Relaxed crystal structures

CaFeO2Br (C2/m), relaxed in r2SCAN+U:
{"group": "C2/m", "cell": {"a": 10.211, "b": 3.844, "c": 9.027, "beta": 102.97}, "sites": [["Ca", "4i", 0.1058, 0, 0.2796], ["Fe", "4i", 0.3632, 0, 1.0021], ["O", "4i", 0.1824, 0, 0.0491], ["O", "4i", 0.4755, 0, 0.8448], ["Br", "4i", 0.1622, 0, 0.6284]]}

Ca3Fe2O5Br2 (I4/mmm), relaxed in r2SCAN+U:
{"group": "I4/mmm", "cell": {"a": 3.875, "c": 25.722}, "sites": [["Ca", "2b", 0, 0, 0.5], ["Ca", "4e", 0, 0, 0.3624], ["Fe", "4e", 0, 0, 0.0732], ["O", "2a", 0, 0, 0], ["O", "8g", 0, 0.5, 0.0828], ["Br", "4e", 0, 0, 0.192]]}

Ca3Fe2O5Br2 (Imm2), relaxed in r2SCAN+U:
{"group": "Imm2", "cell": {"a": 3.899, "b": 25.614, "c": 3.881}, "sites": [["Ca", "2b", 0, 0.5, 0.064], ["Ca", "4d", 0, 0.3623, -0.0248], ["Fe", "4d", 0, 0.0736, -0.0166], ["O", "2a", 0, 0, 0.9461], ["O", "4d", 0, 0.0842, 0.477], ["O", "4d", 0, 0.4181, 0.4687], ["Br", "4d", 0, 0.1922, -0.0238]]}

Fe2O3 (C2/m), relaxed in r2SCANh:
{"group": "C2/m", "cell": {"a": 12.523, "b": 3.048, "c": 5.891, "beta": 104.15}, "sites": [["Fe", "4i", 0.0914, 0, 0.7932], ["Fe", "4i", 0.6578, 0, 0.3162], ["O", "4i", 0.1616, 0, 0.1057], ["O", "4i", 0.1735, 0, 0.567], ["O", "4i", 0.4991, 0, 0.2579]]}

Ca2Fe2O5 (Pmm2), relaxed in r2SCAN+U:
{"group": "Pmm2", "cell": {"a": 4.003, "b": 7.432, "c": 3.664}, "sites": [["Ca", "1c", 0.5, 0, 0.595], ["Ca", "1d", 0.5, 0.5, 0.5394], ["Fe", "2g", 0, 0.252, 0.0421], ["O", "1a", 0, 0, 1.0062], ["O", "2g", 0, 0.3172, 0.5404], ["O", "2h", 0.5, 0.2699, 1.0379]]}

Ca2Fe2O5 (Pmmm), relaxed in r2SCAN+U:
{"group": "Pmmm", "cell": {"a": 4.002, "b": 7.441, "c": 3.65}, "sites": [["Ca", "1d", 0.5, 0, 0.5], ["Ca", "1h", 0.5, 0.5, 0.5], ["Fe", "2m", 0, 0.2517, 0], ["O", "1a", 0, 0, 0], ["O", "2n", 0, 0.3178, 0.5], ["O", "2o", 0.5, 0.2692, 0]]}

CaFe2O4 (Cmmm), relaxed in r2SCAN+U:
{"group": "Cmmm", "cell": {"a": 4.188, "b": 11.295, "c": 3.51}, "sites": [["Ca", "2c", 0.5, 0, 0.5], ["Fe", "4i", 0, 0.1713, 0], ["O", "4j", 0, 0.1129, 0.5], ["O", "4i", 0, 0.3432, 0]]}
